Relaxed structures from a DFT study of 1,3-dimethylimidazol-2-ylidene adsorbed on TiN(111), with a full layer of O in the places of the next N, and H on one O in three

They can include metastable forms and reference structures, such as a clean host or a free molecule. Learned potentials proposed many of the starting structures, and made any amorphous part.

A slab (C5H12N38O24Ti48), relaxed in r2SCAN+rVV10 with the first 48 atoms held:
127
Lattice="10.3475 0 0 -5.1737 8.9612 0 0 0 31" pbc="T T F"
O 1.725 0 5
O 6.898 0 5
O -0.862 1.494 5
O 4.311 1.494 5
O 1.725 2.987 5
O 6.898 2.987 5
O -0.862 4.481 5
O 4.311 4.481 5
O -3.449 5.974 5
O 1.725 5.974 5
O -0.862 7.468 5
O 4.311 7.468 5
Ti 3.449 0 5.95
Ti 8.623 0 5.95
Ti 0.862 1.494 5.95
Ti 6.036 1.494 5.95
Ti -1.725 2.987 5.95
Ti 3.449 2.987 5.95
Ti 0.862 4.481 5.95
Ti 6.036 4.481 5.95
Ti -1.725 5.974 5.95
Ti 3.449 5.974 5.95
Ti -4.311 7.468 5.95
Ti 0.862 7.468 5.95
N 0 0 7.17
N 5.174 0 7.17
N 2.587 1.494 7.17
N 7.761 1.494 7.17
N 0 2.987 7.17
N 5.174 2.987 7.17
N -2.587 4.481 7.17
N 2.587 4.481 7.17
N 0 5.974 7.17
N 5.174 5.974 7.17
N -2.587 7.468 7.17
N 2.587 7.468 7.17
Ti 1.725 0 8.389
Ti 6.898 0 8.389
Ti -0.862 1.494 8.389
Ti 4.311 1.494 8.389
Ti 1.725 2.987 8.389
Ti 6.898 2.987 8.389
Ti -0.862 4.481 8.389
Ti 4.311 4.481 8.389
Ti -3.449 5.974 8.389
Ti 1.725 5.974 8.389
Ti -0.862 7.468 8.389
Ti 4.311 7.468 8.389
N 0.863 1.494 9.614
N 6.035 1.499 9.618
N -1.72 2.986 9.617
N 3.456 2.991 9.616
N 0.86 4.476 9.615
N 6.036 4.481 9.615
N -1.725 5.974 9.614
N 3.446 5.98 9.617
N -4.311 7.467 9.613
N 0.862 7.469 9.616
N -1.724 8.959 9.61
N 3.444 8.957 9.616
Ti 5.178 0.005 10.839
Ti 2.592 1.499 10.831
Ti 7.759 1.493 10.849
Ti -2.581 4.471 10.838
Ti 2.588 4.482 10.845
Ti 0.003 5.968 10.838
Ti 5.164 5.974 10.837
Ti 5.166 8.96 10.833
Ti 0.006 2.98 10.853
Ti 5.181 3 10.859
Ti -2.587 7.469 10.855
Ti 2.573 7.471 10.858
N -0.861 1.506 12.065
N 4.311 1.491 12.074
N 1.711 2.994 12.063
N 6.881 2.984 12.076
N -0.863 4.481 12.076
N 4.318 4.468 12.073
N -3.45 5.978 12.057
N 1.733 5.986 12.071
N -0.869 7.468 12.056
N 4.314 7.468 12.077
N 1.734 8.95 12.075
N -3.445 8.951 12.05
Ti 0.905 1.424 13.213
Ti 3.362 2.982 13.24
Ti 8.536 2.993 13.244
Ti 0.9 4.561 13.245
Ti 3.498 5.903 13.248
Ti 0.778 7.471 13.243
Ti 3.453 0.006 13.285
Ti 8.671 0.073 13.251
Ti 6.072 1.413 13.252
Ti 6.078 4.557 13.252
Ti -1.722 5.972 13.276
Ti 6.03 7.469 13.293
O 2.585 1.492 14.279
O 7.762 1.494 14.292
O -2.586 4.482 14.293
O 2.582 4.478 14.285
O -0.01 5.976 14.307
O 5.173 5.98 14.291
O -2.589 7.47 14.266
O -5.17 8.96 14.294
O -0.017 8.954 14.304
O 0.013 2.971 14.377
O 5.167 2.985 14.384
O 2.585 7.467 14.384
H 0.109 2.863 15.325
H 5.13 2.968 15.343
H 2.579 7.47 15.344
H 1.028 0.181 16.158
H -0.365 4.972 16.205
H 2.739 0.492 16.395
H -1.04 7.4 16.431
H -1.612 3.737 16.451
C -1.947 6.952 16.806
C 1.858 0.053 16.855
C -1.135 4.612 16.889
N -2.144 5.65 17.008
N -3.091 7.59 17.046
C 6.885 5.447 17.338
C 6.29 6.666 17.356
H 6.49 4.459 17.49
H 5.265 6.952 17.506
H 1.649 0.518 17.82
H -0.722 4.385 17.874

A slab (C5H12N38O24Ti48), relaxed in rev-vdW-DF2 with the first 48 atoms held:
127
Lattice="10.362 0 0 -5.181 8.9737 0 0 0 31.0434" pbc="T T F"
O 1.727 0 5.007
O 6.908 0 5.007
O -0.863 1.496 5.007
O 4.317 1.496 5.007
O 1.727 2.991 5.007
O 6.908 2.991 5.007
O -0.863 4.487 5.007
O 4.317 4.487 5.007
O -3.454 5.982 5.007
O 1.727 5.982 5.007
O -0.863 7.479 5.007
O 4.317 7.479 5.007
Ti 3.454 0 5.958
Ti 8.635 0 5.958
Ti 0.863 1.496 5.958
Ti 6.045 1.496 5.958
Ti -1.727 2.991 5.958
Ti 3.454 2.991 5.958
Ti 0.863 4.487 5.958
Ti 6.045 4.487 5.958
Ti -1.727 5.982 5.958
Ti 3.454 5.982 5.958
Ti -4.317 7.479 5.958
Ti 0.863 7.479 5.958
N 0 0 7.18
N 5.181 0 7.18
N 2.591 1.496 7.18
N 7.772 1.496 7.18
N 0 2.991 7.18
N 5.181 2.991 7.18
N -2.591 4.487 7.18
N 2.591 4.487 7.18
N 0 5.982 7.18
N 5.181 5.982 7.18
N -2.591 7.479 7.18
N 2.591 7.479 7.18
Ti 1.727 0 8.401
Ti 6.908 0 8.401
Ti -0.863 1.496 8.401
Ti 4.317 1.496 8.401
Ti 1.727 2.991 8.401
Ti 6.908 2.991 8.401
Ti -0.863 4.487 8.401
Ti 4.317 4.487 8.401
Ti -3.454 5.982 8.401
Ti 1.727 5.982 8.401
Ti -0.863 7.479 8.401
Ti 4.317 7.479 8.401
N 3.451 0.001 9.638
N 0.866 1.501 9.637
N 6.046 1.499 9.63
N -1.718 2.993 9.627
N 3.457 2.99 9.638
N 0.861 4.488 9.627
N 6.041 4.48 9.631
N -1.731 5.992 9.63
N 3.448 5.982 9.632
N -4.314 7.473 9.628
N 0.867 7.486 9.631
N 3.456 8.969 9.629
Ti 7.779 1.494 10.847
Ti -2.59 4.484 10.845
Ti -0.004 5.986 10.849
Ti 5.174 5.977 10.844
Ti 5.175 0.016 10.871
Ti 2.59 1.498 10.862
Ti 0.017 3.002 10.883
Ti 5.181 2.975 10.893
Ti 2.576 4.478 10.872
Ti -2.599 7.496 10.895
Ti 2.593 7.477 10.876
Ti -5.164 8.961 10.861
N -0.846 1.503 12.074
N 4.318 1.5 12.109
N 1.723 2.986 12.108
N 6.892 2.995 12.078
N -0.856 4.477 12.077
N 4.317 4.465 12.085
N -3.448 5.992 12.077
N 1.732 5.992 12.083
N -0.883 7.494 12.091
N 4.298 7.479 12.08
N -3.446 8.972 12.099
N 1.737 8.964 12.082
Ti 0.819 1.424 13.22
Ti 8.543 3.002 13.242
Ti 5.95 7.481 13.249
Ti 3.51 0.029 13.266
Ti 8.668 0.064 13.273
Ti 6.106 1.432 13.261
Ti 3.426 3.039 13.253
Ti 0.896 4.569 13.256
Ti 6.1 4.564 13.263
Ti -1.684 5.9 13.255
Ti 3.501 5.929 13.265
Ti 0.799 7.469 13.259
O 0.012 0.007 14.329
O 7.783 1.501 14.315
O -2.586 4.49 14.323
O 2.598 4.493 14.313
O -0.002 5.986 14.324
O 5.186 5.982 14.313
O 0.031 8.971 14.307
O -0.013 2.973 14.4
O 5.204 3.001 14.422
O -2.625 7.449 14.396
O 2.595 7.478 14.423
O 2.774 1.426 15.043
H -0.228 2.93 15.345
H -2.792 7.276 15.335
H 5.292 3.045 15.389
H 2.621 7.485 15.393
H 1.895 3.865 15.921
H -0.693 8.317 15.891
C 2.625 1.291 16.308
C 1.582 3.544 16.924
H -1.617 7.162 16.93
C -1.167 8.165 16.868
N 3.013 0.229 17.115
H 0.498 3.683 17.057
N 1.952 2.154 17.157
H -0.394 8.246 17.647
H 2.103 4.172 17.663
C 2.533 0.424 18.401
C 1.884 1.607 18.428
H 1.378 2.124 19.233
H -2.466 8.669 19.18

A slab (C5H12N38O24Ti48), relaxed in vdW-DF2 with the first 48 atoms held:
127
Lattice="10.6041 0 0 -5.3021 9.1834 0 0 0 31.7688" pbc="T T F"
O 1.768 0 5.124
O 7.069 0 5.124
O -0.883 1.531 5.124
O 4.418 1.531 5.124
O 1.768 3.061 5.124
O 7.069 3.061 5.124
O -0.883 4.592 5.124
O 4.418 4.592 5.124
O -3.535 6.122 5.124
O 1.768 6.122 5.124
O -0.883 7.653 5.124
O 4.418 7.653 5.124
Ti 3.534 0 6.098
Ti 8.837 0 6.098
Ti 0.883 1.531 6.098
Ti 6.186 1.531 6.098
Ti -1.768 3.061 6.098
Ti 3.534 3.061 6.098
Ti 0.883 4.592 6.098
Ti 6.186 4.592 6.098
Ti -1.768 6.122 6.098
Ti 3.534 6.122 6.098
Ti -4.418 7.653 6.098
Ti 0.883 7.653 6.098
N 0 0 7.348
N 5.302 0 7.348
N 2.651 1.531 7.348
N 7.953 1.531 7.348
N 0 3.061 7.348
N 5.302 3.061 7.348
N -2.651 4.592 7.348
N 2.651 4.592 7.348
N 0 6.122 7.348
N 5.302 6.122 7.348
N -2.651 7.653 7.348
N 2.651 7.653 7.348
Ti 1.768 0 8.597
Ti 7.069 0 8.597
Ti -0.883 1.531 8.597
Ti 4.418 1.531 8.597
Ti 1.768 3.061 8.597
Ti 7.069 3.061 8.597
Ti -0.883 4.592 8.597
Ti 4.418 4.592 8.597
Ti -3.535 6.122 8.597
Ti 1.768 6.122 8.597
Ti -0.883 7.653 8.597
Ti 4.418 7.653 8.597
N -1.759 3.063 9.85
N 0.881 4.59 9.847
N 0.885 1.534 9.859
N 6.187 1.533 9.854
N 3.539 3.059 9.86
N 6.182 4.585 9.852
N -1.77 6.131 9.854
N 3.529 6.123 9.853
N -4.413 7.649 9.852
N 0.887 7.659 9.856
N -1.771 9.18 9.862
N 3.536 9.177 9.851
Ti 5.293 0.015 11.124
Ti 2.652 1.529 11.094
Ti 7.96 1.528 11.087
Ti 5.307 3.044 11.149
Ti 0.016 3.077 11.144
Ti 2.633 4.587 11.113
Ti 7.952 4.589 11.089
Ti 0.001 6.115 11.082
Ti 5.296 6.118 11.084
Ti 2.653 7.651 11.14
Ti -5.286 9.168 11.107
Ti -2.656 7.672 11.164
N -0.862 1.537 12.355
N 4.419 1.533 12.385
N 1.76 3.058 12.378
N 7.056 3.063 12.363
N -0.875 4.583 12.363
N 4.415 4.564 12.363
N -3.53 6.129 12.36
N 1.769 6.132 12.367
N 4.401 7.65 12.364
N -0.909 7.678 12.381
N -3.525 9.182 12.384
N 1.778 9.177 12.364
Ti 0.851 1.452 13.526
Ti 3.494 3.098 13.536
Ti 3.571 0.077 13.627
Ti 8.872 0.07 13.585
Ti 6.254 1.452 13.578
Ti 8.735 3.068 13.558
Ti 0.932 4.689 13.579
Ti 6.249 4.681 13.575
Ti -1.717 6.027 13.566
Ti 3.587 6.056 13.577
Ti 0.803 7.648 13.564
Ti 6.076 7.654 13.566
O 0.013 0.009 14.631
O 7.966 1.534 14.625
O -2.648 4.592 14.63
O 2.657 4.573 14.622
O -0.003 6.126 14.633
O 5.304 6.116 14.623
O 0.037 9.18 14.617
O 0.002 3.047 14.72
O 5.312 3.063 14.733
O -2.683 7.616 14.709
O 2.654 7.649 14.739
O 2.915 1.273 15.61
H -0.153 3.023 15.674
H 5.384 3.109 15.698
H -2.821 7.5 15.659
H 2.674 7.654 15.708
H -0.616 8.272 16.3
H 2.082 3.769 16.399
C 3.067 1.263 16.875
C -0.996 8.21 17.311
C 1.858 3.456 17.414
H -1.706 7.384 17.416
H 0.787 3.269 17.538
N 3.673 0.306 17.691
N 2.624 2.248 17.755
H -0.161 8.037 17.99
H 2.154 4.252 18.097
C 3.569 0.697 19.03
C 2.925 1.886 19.07
H 3.983 0.096 19.818
H 2.666 2.52 19.898

A slab (C5H12N38O24Ti48), relaxed in rev-vdW-DF2 with the first 48 atoms held:
127
Lattice="10.362 0 0 -5.181 8.9737 0 0 0 31.0434" pbc="T T F"
O 1.727 0 5.007
O 6.908 0 5.007
O -0.863 1.496 5.007
O 4.317 1.496 5.007
O 1.727 2.991 5.007
O 6.908 2.991 5.007
O -0.863 4.487 5.007
O 4.317 4.487 5.007
O -3.454 5.982 5.007
O 1.727 5.982 5.007
O -0.863 7.479 5.007
O 4.317 7.479 5.007
Ti 3.454 0 5.958
Ti 8.635 0 5.958
Ti 0.863 1.496 5.958
Ti 6.045 1.496 5.958
Ti -1.727 2.991 5.958
Ti 3.454 2.991 5.958
Ti 0.863 4.487 5.958
Ti 6.045 4.487 5.958
Ti -1.727 5.982 5.958
Ti 3.454 5.982 5.958
Ti -4.317 7.479 5.958
Ti 0.863 7.479 5.958
N 0 0 7.18
N 5.181 0 7.18
N 2.591 1.496 7.18
N 7.772 1.496 7.18
N 0 2.991 7.18
N 5.181 2.991 7.18
N -2.591 4.487 7.18
N 2.591 4.487 7.18
N 0 5.982 7.18
N 5.181 5.982 7.18
N -2.591 7.479 7.18
N 2.591 7.479 7.18
Ti 1.727 0 8.401
Ti 6.908 0 8.401
Ti -0.863 1.496 8.401
Ti 4.317 1.496 8.401
Ti 1.727 2.991 8.401
Ti 6.908 2.991 8.401
Ti -0.863 4.487 8.401
Ti 4.317 4.487 8.401
Ti -3.454 5.982 8.401
Ti 1.727 5.982 8.401
Ti -0.863 7.479 8.401
Ti 4.317 7.479 8.401
N 8.635 -0.001 9.624
N 0.862 1.502 9.63
N 6.046 1.496 9.629
N -1.72 2.994 9.63
N 3.459 2.991 9.63
N 0.864 4.487 9.629
N 6.044 4.482 9.629
N -1.73 5.987 9.63
N 3.454 5.982 9.627
N -4.317 7.479 9.629
N 0.864 7.478 9.627
N -1.731 8.971 9.629
Ti 5.184 5.976 10.849
Ti -0.007 8.973 10.849
Ti 0.004 0.007 10.852
Ti 2.588 1.497 10.862
Ti 7.776 1.502 10.852
Ti 0.007 3.003 10.876
Ti 5.188 2.986 10.869
Ti -2.588 4.486 10.862
Ti 2.595 4.477 10.853
Ti -0.011 5.982 10.853
Ti -2.598 7.481 10.869
Ti 2.591 7.479 10.867
N 4.322 1.51 12.081
N 9.496 1.491 12.092
N 1.712 2.99 12.091
N 6.895 2.995 12.082
N -0.857 4.473 12.09
N 4.317 4.487 12.091
N -3.443 5.993 12.082
N 1.728 5.984 12.069
N -0.863 7.477 12.09
N 4.309 7.48 12.068
N -3.444 8.964 12.082
N 1.733 8.967 12.068
Ti 6.091 1.428 13.246
Ti 5.963 7.484 13.248
Ti 8.637 0.004 13.317
Ti 3.499 0.074 13.259
Ti 0.9 1.419 13.265
Ti 3.368 2.998 13.267
Ti 8.551 2.984 13.264
Ti 0.906 4.561 13.27
Ti 6.087 4.562 13.258
Ti -1.678 5.911 13.267
Ti 3.459 5.981 13.294
Ti 0.86 7.481 13.293
O 5.186 0.005 14.31
O 2.593 1.492 14.316
O 7.768 1.487 14.322
O 2.592 4.492 14.331
O 7.767 4.487 14.316
O 0.005 5.986 14.33
O 5.183 5.989 14.311
O 2.584 7.467 14.277
O 5.175 8.966 14.322
O -0.004 2.984 14.414
O 5.187 2.986 14.409
O -2.596 7.48 14.409
H -0.04 2.922 15.382
H 5.245 2.914 15.374
H -2.677 7.495 15.376
H 4.962 5.432 16.291
H -0.284 8.498 16.292
H 3.63 4.312 16.656
H -0.607 6.791 16.664
H 7.345 0.436 16.908
H 1.343 5.263 16.863
H 4.556 8.01 16.904
C 4.162 5.204 17.01
C 1.887 6.193 16.972
N 3.219 6.317 17.006
N 1.344 7.415 17.011
C -0.089 7.693 17.014
C 3.537 7.659 17.017
C 2.358 8.349 17.02
H 4.553 5.053 18.026
H -0.41 7.964 18.03

A slab (C5H12N38O24Ti48), relaxed in vdW-DF2 with the first 48 atoms held:
127
Lattice="10.6041 0 0 -5.3021 9.1834 0 0 0 31.7688" pbc="T T F"
O 1.768 0 5.124
O 7.069 0 5.124
O -0.883 1.531 5.124
O 4.418 1.531 5.124
O 1.768 3.061 5.124
O 7.069 3.061 5.124
O -0.883 4.592 5.124
O 4.418 4.592 5.124
O -3.535 6.122 5.124
O 1.768 6.122 5.124
O -0.883 7.653 5.124
O 4.418 7.653 5.124
Ti 3.534 0 6.098
Ti 8.837 0 6.098
Ti 0.883 1.531 6.098
Ti 6.186 1.531 6.098
Ti -1.768 3.061 6.098
Ti 3.534 3.061 6.098
Ti 0.883 4.592 6.098
Ti 6.186 4.592 6.098
Ti -1.768 6.122 6.098
Ti 3.534 6.122 6.098
Ti -4.418 7.653 6.098
Ti 0.883 7.653 6.098
N 0 0 7.348
N 5.302 0 7.348
N 2.651 1.531 7.348
N 7.953 1.531 7.348
N 0 3.061 7.348
N 5.302 3.061 7.348
N -2.651 4.592 7.348
N 2.651 4.592 7.348
N 0 6.122 7.348
N 5.302 6.122 7.348
N -2.651 7.653 7.348
N 2.651 7.653 7.348
Ti 1.768 0 8.597
Ti 7.069 0 8.597
Ti -0.883 1.531 8.597
Ti 4.418 1.531 8.597
Ti 1.768 3.061 8.597
Ti 7.069 3.061 8.597
Ti -0.883 4.592 8.597
Ti 4.418 4.592 8.597
Ti -3.535 6.122 8.597
Ti 1.768 6.122 8.597
Ti -0.883 7.653 8.597
Ti 4.418 7.653 8.597
N 3.534 6.123 9.849
N 0.885 7.653 9.849
N 3.534 9.182 9.847
N 0.882 1.538 9.854
N 6.187 1.531 9.852
N -1.76 3.064 9.854
N 3.541 3.061 9.854
N 0.884 4.592 9.852
N 6.184 4.585 9.852
N -1.771 6.128 9.854
N -4.419 7.654 9.852
N -1.773 9.18 9.852
Ti 0.002 0.01 11.097
Ti 2.648 1.532 11.108
Ti 7.96 1.538 11.097
Ti 0.011 3.081 11.135
Ti 5.312 3.051 11.128
Ti -2.649 4.59 11.108
Ti 2.658 4.582 11.098
Ti -0.013 6.124 11.098
Ti 5.303 6.112 11.092
Ti -2.666 7.657 11.128
Ti 2.652 7.655 11.129
Ti -0.01 9.18 11.092
N 1.766 6.121 12.348
N 4.414 7.656 12.347
N 1.771 9.181 12.347
N 4.421 1.544 12.364
N 9.717 1.525 12.374
N 1.753 3.059 12.374
N 7.057 3.065 12.366
N -0.879 4.579 12.373
N 4.417 4.593 12.371
N -3.525 6.132 12.364
N -0.883 7.652 12.371
N -3.526 9.175 12.366
Ti 8.839 0.005 13.641
Ti 3.59 0.086 13.571
Ti 0.924 1.44 13.577
Ti 6.237 1.451 13.556
Ti 3.432 3.074 13.579
Ti 8.738 3.051 13.577
Ti 0.933 4.678 13.579
Ti 6.231 4.684 13.572
Ti -1.706 6.04 13.579
Ti 3.54 6.12 13.607
Ti 0.878 7.657 13.608
Ti 6.09 7.658 13.556
O 5.307 0.002 14.622
O 2.653 1.528 14.625
O 7.952 1.519 14.636
O 2.654 4.601 14.644
O 7.949 4.593 14.624
O 0.005 6.131 14.645
O 5.3 6.128 14.622
O 2.645 7.644 14.584
O 5.292 9.177 14.636
O -0.003 3.056 14.728
O 5.306 3.058 14.724
O -2.658 7.655 14.723
H -0.029 3.011 15.695
H 5.349 3.006 15.689
H -2.737 7.665 15.688
H 5.008 5.707 16.733
H -0.315 8.776 16.739
H 3.682 4.573 16.989
H -0.629 7.056 16.987
H 1.35 5.509 17.241
H 7.447 0.473 17.323
H 4.54 8.276 17.325
C 4.186 5.447 17.397
C 1.883 6.434 17.355
N 3.22 6.567 17.399
N 1.327 7.658 17.395
C -0.127 7.93 17.397
C 3.529 7.922 17.421
C 2.344 8.604 17.419
H 4.53 5.264 18.416
H -0.456 8.129 18.418

A slab (H4N36O24Ti48), relaxed in vdW-DF2 with the first 48 atoms held:
112
Lattice="10.6041 0 0 -5.3021 9.1834 0 0 0 31.7688" pbc="T T F"
O 1.768 0 5.124
O 7.069 0 5.124
O -0.883 1.531 5.124
O 4.418 1.531 5.124
O 1.768 3.061 5.124
O 7.069 3.061 5.124
O -0.883 4.592 5.124
O 4.418 4.592 5.124
O -3.535 6.122 5.124
O 1.768 6.122 5.124
O -0.883 7.653 5.124
O 4.418 7.653 5.124
Ti 3.534 0 6.098
Ti 8.837 0 6.098
Ti 0.883 1.531 6.098
Ti 6.186 1.531 6.098
Ti -1.768 3.061 6.098
Ti 3.534 3.061 6.098
Ti 0.883 4.592 6.098
Ti 6.186 4.592 6.098
Ti -1.768 6.122 6.098
Ti 3.534 6.122 6.098
Ti -4.418 7.653 6.098
Ti 0.883 7.653 6.098
N 0 0 7.348
N 5.302 0 7.348
N 2.651 1.531 7.348
N 7.953 1.531 7.348
N 0 3.061 7.348
N 5.302 3.061 7.348
N -2.651 4.592 7.348
N 2.651 4.592 7.348
N 0 6.122 7.348
N 5.302 6.122 7.348
N -2.651 7.653 7.348
N 2.651 7.653 7.348
Ti 1.768 0 8.597
Ti 7.069 0 8.597
Ti -0.883 1.531 8.597
Ti 4.418 1.531 8.597
Ti 1.768 3.061 8.597
Ti 7.069 3.061 8.597
Ti -0.883 4.592 8.597
Ti 4.418 4.592 8.597
Ti -3.535 6.122 8.597
Ti 1.768 6.122 8.597
Ti -0.883 7.653 8.597
Ti 4.418 7.653 8.597
N 0.882 1.535 9.852
N 6.184 1.535 9.852
N -1.762 3.062 9.852
N 3.54 3.062 9.852
N 0.881 4.588 9.851
N 6.184 4.588 9.851
N -1.769 6.127 9.852
N 3.533 6.127 9.852
N -4.413 7.654 9.852
N 0.889 7.654 9.852
N -1.77 9.179 9.851
N 3.532 9.179 9.851
Ti 5.302 -0.001 11.097
Ti 2.65 1.53 11.097
Ti 7.953 1.53 11.097
Ti 0.002 3.064 11.131
Ti 5.304 3.064 11.131
Ti -2.651 4.591 11.098
Ti 2.651 4.591 11.097
Ti -0.001 6.122 11.097
Ti 5.301 6.122 11.097
Ti -2.649 7.656 11.131
Ti 2.653 7.656 11.131
Ti -5.302 9.182 11.097
N -0.879 1.538 12.365
N 4.423 1.537 12.365
N 1.757 3.061 12.366
N 7.059 3.061 12.366
N -0.877 4.582 12.366
N 4.425 4.582 12.366
N -3.53 6.129 12.365
N 1.772 6.129 12.365
N -0.894 7.653 12.366
N 4.408 7.653 12.366
N -3.529 9.174 12.366
N 1.774 9.174 12.366
Ti 3.583 0.082 13.587
Ti 8.886 0.083 13.588
Ti 0.932 1.451 13.579
Ti 6.234 1.451 13.579
Ti 3.442 3.062 13.58
Ti 8.744 3.062 13.579
Ti 0.932 4.675 13.587
Ti 6.234 4.675 13.587
Ti -1.719 6.042 13.58
Ti 3.583 6.043 13.579
Ti 0.791 7.654 13.579
Ti 6.093 7.654 13.579
O 2.651 1.528 14.607
O 7.953 1.528 14.607
O 2.65 4.59 14.607
O 7.952 4.59 14.607
O 0 6.12 14.607
O 5.302 6.12 14.607
O -0.001 9.182 14.607
O 5.301 9.181 14.607
O 0 3.059 14.722
O 5.301 3.059 14.722
O -2.651 7.65 14.722
O 2.651 7.651 14.722
H -0.001 3.053 15.692
H 5.298 3.053 15.692
H -2.654 7.646 15.692
H 2.648 7.645 15.692
